Relaxed structures from a DFT study of one Cu atom on free-standing monolayer h-BN with a 21.8° tilt boundary of pentagons and heptagons, with N-N bonds

They can include metastable forms and reference structures, such as a clean host or a free molecule. Learned potentials proposed many of the starting structures, and made any amorphous part.

A slab (48 B, 1 Cu and 48 N atoms, net moment 1 μB), relaxed in r2SCAN+rVV10:
97
Lattice="13.253 0 0 0 19.338 0 0 0 14" pbc="T T F"
Cu 12.001 18.175 4.95
N 2.93 0.023 6.918
N 9.551 0.023 6.88
B 10.405 18.242 6.91
N 11.808 18.647 6.942
B 3.794 1.131 7.041
N 5.167 0.737 7.094
N 11.788 0.735 7.119
B 10.412 1.119 7.094
B 3.793 18.255 7.058
N 5.165 18.647 7.105
B 1.538 0.025 7.176
B 8.159 0.017 7.171
N 9.928 16.958 7.198
N 0.967 1.383 7.33
B 12.814 1.702 7.35
N 3.302 2.419 7.276
N 3.301 16.969 7.299
B 6.183 17.676 7.318
B 12.823 17.659 7.276
N 7.594 17.994 7.307
N 7.592 1.372 7.378
B 6.183 1.7 7.352
N 9.927 2.393 7.394
B 1.877 2.544 7.432
B 1.878 16.84 7.444
B 8.502 16.833 7.381
N 0.967 18.001 7.351
B 8.499 2.528 7.509
B 10.901 15.952 7.506
N 5.689 16.301 7.518
N 12.316 16.3 7.5
N 5.689 3.075 7.555
N 12.315 3.066 7.593
B 4.277 3.424 7.573
B 4.277 15.957 7.561
B 10.902 3.407 7.652
N 1.406 3.873 7.739
N 1.406 15.506 7.718
N 8.034 15.503 7.684
N 8.032 3.862 7.79
B 6.62 4.145 7.821
B 13.248 4.144 7.822
B 6.622 15.227 7.754
B 13.249 15.225 7.76
N 3.796 4.737 7.906
B 8.986 14.436 7.921
N 3.796 14.641 7.882
N 10.423 14.642 7.85
N 10.422 4.723 7.969
B 2.36 4.94 7.977
B 8.985 4.928 8.03
N 6.153 13.887 8.049
B 2.36 14.438 7.952
N 6.152 5.487 8.106
N 12.778 5.483 8.118
B 4.747 13.577 8.118
B 11.373 13.577 8.104
N 12.779 13.887 8.051
B 4.747 5.8 8.154
B 11.373 5.793 8.189
N 1.881 6.246 8.334
B 0.459 12.833 8.342
B 7.087 12.832 8.331
N 1.88 13.131 8.3
N 8.508 13.13 8.279
N 8.507 6.24 8.365
B 0.46 6.543 8.385
B 7.085 6.542 8.394
N 4.283 7.14 8.448
N 4.283 12.239 8.421
N 10.91 12.24 8.409
N 10.909 7.135 8.472
B 2.855 7.272 8.612
B 9.481 7.268 8.635
B 5.193 8.283 8.628
B 11.819 8.281 8.635
B 5.193 11.097 8.607
B 11.819 11.097 8.605
N 6.603 11.482 8.632
N 13.228 11.482 8.641
B 2.855 12.108 8.586
B 9.482 12.108 8.57
N 6.602 7.897 8.673
N 13.229 7.897 8.668
N 4.644 9.691 8.75
N 11.27 9.691 8.751
N 2.371 8.516 9.043
B 0.972 8.862 8.979
B 7.598 8.863 8.982
B 3.203 9.692 8.977
B 9.829 9.693 8.975
B 0.972 10.521 8.967
B 7.599 10.522 8.96
N 2.37 10.867 9.026
N 8.997 10.869 9.015
N 8.997 8.518 9.05

A slab (48 B and 48 N atoms), relaxed in r2SCAN+rVV10:
96
Lattice="13.253 0 0 0 19.338 0 0 0 14" pbc="T T F"
N 2.928 19.333 5.925
N 9.556 19.333 5.929
B 3.792 1.104 6.043
B 10.418 1.104 6.048
N 5.165 0.712 6.095
N 11.791 0.712 6.106
B 3.792 18.228 6.072
B 10.418 18.229 6.08
N 5.165 18.621 6.113
N 11.791 18.621 6.126
B 1.535 19.336 6.193
B 8.161 19.336 6.193
N 0.966 1.36 6.339
N 7.592 1.36 6.337
B 6.182 1.682 6.323
B 12.809 1.682 6.33
N 3.3 2.395 6.264
N 9.927 2.395 6.268
N 3.3 16.943 6.324
N 9.927 16.944 6.334
B 1.875 2.521 6.421
B 8.501 2.521 6.421
B 6.182 17.656 6.36
B 12.809 17.656 6.367
N 0.966 17.977 6.368
N 7.592 17.977 6.368
N 5.688 3.059 6.51
N 12.314 3.059 6.517
B 4.275 3.405 6.54
B 10.902 3.405 6.547
B 1.874 16.818 6.474
B 8.501 16.818 6.479
B 4.275 15.936 6.609
B 10.902 15.937 6.62
N 5.688 16.282 6.574
N 12.314 16.283 6.583
N 1.405 3.856 6.701
N 8.031 3.856 6.703
B 6.619 4.133 6.758
B 13.246 4.133 6.762
B 6.619 15.21 6.83
B 13.246 15.21 6.834
N 1.405 15.486 6.772
N 8.031 15.487 6.776
N 3.794 4.721 6.863
N 10.421 4.72 6.873
B 2.358 4.923 6.937
B 8.985 4.922 6.943
N 3.794 14.622 6.94
N 6.15 5.474 7.049
B 2.358 14.42 7.012
B 8.985 14.422 7.022
N 10.421 14.624 6.954
N 12.777 5.473 7.057
B 4.745 5.784 7.111
B 11.371 5.783 7.122
N 6.151 13.869 7.123
N 12.777 13.87 7.131
B 4.745 13.558 7.181
B 11.371 13.56 7.194
N 1.879 6.23 7.293
N 8.505 6.229 7.298
B 0.458 6.527 7.346
B 7.084 6.527 7.342
N 4.281 7.121 7.418
N 10.908 7.12 7.43
B 0.458 12.814 7.41
B 7.084 12.814 7.408
N 1.879 13.112 7.365
N 8.505 13.113 7.372
N 4.281 12.218 7.473
N 10.908 12.22 7.487
B 9.479 7.25 7.593
B 2.854 7.251 7.585
N 6.6 7.877 7.646
B 5.191 8.262 7.615
B 11.817 8.261 7.625
B 5.191 11.074 7.648
B 2.854 12.086 7.641
N 13.227 7.877 7.652
B 11.817 11.075 7.658
N 6.6 11.46 7.691
N 13.227 11.46 7.696
B 9.48 12.088 7.651
N 4.642 9.667 7.765
N 11.268 9.667 7.775
N 2.369 8.489 8.035
N 8.994 8.489 8.04
B 0.971 8.835 7.982
B 7.596 8.835 7.981
B 3.201 9.665 7.994
B 9.827 9.665 8.001
B 0.971 10.495 8.005
B 7.596 10.494 8.005
N 2.37 10.84 8.069
N 8.995 10.84 8.075
